Relaxed point defects in N2GaIn (P-4m2)

Each is one defect in a periodic cell, named by the atoms that it adds and removes. Nearby atoms may have rearranged, and its site needn't be the most stable one. Unless it was free, the lattice is the bulk crystal's, which may come from another functional.

Si in place of one Ga atom (Ga31In32N64Si, charge +1), relaxed in r2SCAN:
128
Lattice="6.6857 6.6857 0 -6.6857 6.6857 0 0 0 19.1322" pbc="T T T"
Ga -3.343 5.014 1.045
Ga 3.343 5.014 1.045
Ga 0 1.671 1.065
Ga 0 5.019 1.061
Ga -3.345 8.357 1.058
Ga 0 8.357 1.059
Ga 3.346 8.357 1.058
Ga 0 11.695 1.061
N -1.671 1.671 2.109
N 1.671 1.671 2.109
N -5.01 5.011 2.103
N -1.675 5.018 2.103
N 1.676 5.018 2.103
N 5.01 5.011 2.103
N -1.674 8.357 2.106
N 1.675 8.357 2.106
Ga -1.673 3.344 3.176
Ga 1.674 3.344 3.176
Ga -5.012 6.684 3.177
Ga -1.673 6.687 3.178
Ga 1.674 6.687 3.178
Ga 5.012 6.684 3.177
Ga -1.674 10.027 3.178
Ga 1.674 10.027 3.178
N -3.342 3.344 4.225
N 0 3.346 4.222
N 3.342 3.343 4.225
N -3.343 6.685 4.225
N 0 6.687 4.223
N 3.343 6.685 4.226
N 0 10.028 4.223
N 0 13.369 4.222
In 0 1.672 5.566
In -3.343 5.014 5.569
In 0 5.016 5.569
In 3.343 5.014 5.569
In -3.342 8.357 5.569
In 0 8.357 5.57
In 3.343 8.357 5.569
In -0.001 11.699 5.569
N -1.671 1.672 6.899
N 1.672 1.671 6.898
N -1.672 5.017 6.899
N 1.672 5.017 6.9
N -1.672 8.356 6.901
N 1.672 8.358 6.901
N -1.672 11.697 6.9
N 1.671 11.698 6.899
In -1.673 3.345 8.229
In 1.674 3.344 8.229
In -5.012 6.684 8.229
In -1.671 6.686 8.233
In 1.671 6.687 8.233
In 5.011 6.685 8.229
In -1.67 10.027 8.233
In 1.671 10.028 8.233
N -3.343 3.348 9.575
N 0.001 3.346 9.564
N 3.344 3.348 9.575
N -3.342 6.68 9.575
N 0 6.684 9.575
N 3.342 6.68 9.575
N 0 10.03 9.575
N 0 13.368 9.564
In 0 1.671 10.883
In -3.342 5.014 10.912
In 0 5.011 10.899
In 3.344 5.014 10.913
In -3.343 8.357 10.896
In 0 8.357 10.901
In 3.343 8.357 10.895
In 0.001 11.703 10.899
N -1.664 1.671 12.232
N 1.664 1.672 12.232
N -1.675 8.356 12.24
N 1.674 8.357 12.24
N -5.023 5.029 12.258
N -1.661 4.997 12.258
N 1.662 5 12.258
N 5.025 5.03 12.259
In -1.667 3.322 13.57
In 1.668 3.325 13.569
In -5.018 6.705 13.569
In -1.676 6.685 13.564
In 1.676 6.687 13.564
In 5.019 6.705 13.57
In -1.676 10.027 13.564
In 1.676 10.028 13.564
N -3.331 3.342 14.909
N 3.332 3.342 14.909
N -3.354 6.685 14.909
N 0 6.659 14.905
N 3.355 6.686 14.909
N 0 10.054 14.905
N 0.001 0.162 15
N 0.001 3.18 15
Ga -3.36 8.357 15.936
Ga 0.001 8.357 15.949
Ga 3.361 8.357 15.936
Si 0 1.671 15.956
Ga -3.342 5.014 15.953
Ga 0 4.996 15.972
Ga 3.343 5.014 15.953
Ga 0 11.718 15.972
N -1.522 1.671 16.93
N 1.522 1.671 16.93
N -5.016 5.017 17.005
N -1.669 5.011 17.005
N 1.67 5.01 17.005
N 5.016 5.017 17.004
N -1.689 8.357 17
N 1.69 8.357 17.001
Ga 1.651 3.35 18.067
Ga -1.651 3.35 18.067
Ga -5.034 6.678 18.067
Ga -1.671 6.689 18.067
Ga 1.672 6.688 18.067
Ga 5.035 6.678 18.067
Ga -1.671 10.025 18.067
Ga 1.672 10.025 18.067
N -3.328 3.332 19.101
N 0 3.343 19.13
N 3.328 3.331 19.1
N -6.686 6.684 19.13
N -3.358 6.696 19.101
N 0 6.688 19.119
N 3.358 6.696 19.101
N 0 10.026 19.119
